Relaxed surfaces of Ti6Pb2O (P-3m1)

Miller indices refer to the conventional cell with roughly a = 6.0 Å, c = 4.8 Å. A slab's termination, or an adsorbate's site, needn't be the most stable one. Unless it was free, the lattice is the bulk crystal's, which may come from another functional.

A (0001) slab with F added as an adsorbate (FO4Pb8Ti24), relaxed in RPBE with the first 27 atoms held:
37
Lattice="6.0735 0 0 0.0018 10.5206 0 0 0 24.4354" pbc="T T F"
O 0.002 10.519 6.485
Pb 0.001 3.574 7.001
Pb 3.039 8.699 7.054
Ti 1.48 0.845 7.405
Ti 4.595 0.845 7.405
Ti 0.002 8.809 7.436
Ti 3.038 3.565 7.473
Ti 1.537 6.137 7.487
Ti 4.54 6.137 7.487
Ti 0 1.719 9.632
Ti 1.465 9.675 9.648
Ti 4.612 9.676 9.649
Ti 1.563 4.406 9.688
Ti 4.513 4.406 9.688
Ti 3.038 6.924 9.696
Pb 3.037 1.753 9.811
Pb 0.001 7.016 9.861
O 0 0.03 10.934
O 3.038 5.23 11.001
Pb 0.001 3.507 12.124
Pb 3.039 8.764 12.074
Ti 1.475 0.854 12.247
Ti 4.599 0.854 12.247
Ti 0.002 8.857 12.239
Ti 3.038 3.541 12.304
Ti 1.575 6.105 12.287
Ti 4.501 6.105 12.287
Ti 1.533 9.627 14.444
Ti 4.544 9.627 14.444
Ti 0.001 1.74 14.459
Ti 1.556 4.413 14.534
Ti 4.519 4.413 14.534
Ti 3.038 6.98 14.51
Pb 0.001 7.038 14.837
Pb 3.037 1.724 14.866
O 3.037 5.262 15.453
F 0.002 10.514 15.644

A (0001) slab with F added as an adsorbate (FO4Pb8Ti24), relaxed in RPBE with the first 27 atoms held:
37
Lattice="6.0735 0 0 0.0018 10.5206 0 0 0 24.4354" pbc="T T F"
O 0.002 10.519 6.485
Pb 0.001 3.574 7.001
Pb 3.039 8.699 7.054
Ti 1.48 0.845 7.405
Ti 4.595 0.845 7.405
Ti 0.002 8.809 7.436
Ti 3.038 3.565 7.473
Ti 1.537 6.137 7.487
Ti 4.54 6.137 7.487
Ti 0 1.719 9.632
Ti 1.465 9.675 9.648
Ti 4.612 9.676 9.649
Ti 1.563 4.406 9.688
Ti 4.513 4.406 9.688
Ti 3.038 6.924 9.696
Pb 3.037 1.753 9.811
Pb 0.001 7.016 9.861
O 0 0.03 10.934
O 3.038 5.23 11.001
Pb 0.001 3.507 12.124
Pb 3.039 8.764 12.074
Ti 1.475 0.854 12.247
Ti 4.599 0.854 12.247
Ti 0.002 8.857 12.239
Ti 3.038 3.541 12.304
Ti 1.575 6.105 12.287
Ti 4.501 6.105 12.287
Ti 0 1.702 14.478
Ti 1.551 4.395 14.516
Ti 4.524 4.395 14.516
Ti 1.432 9.698 14.463
Ti 4.644 9.698 14.463
Ti 3.037 6.924 14.587
Pb 0.001 7.041 14.821
Pb 3.037 1.734 14.903
O 3.037 5.233 15.46
F 3.038 8.787 15.584
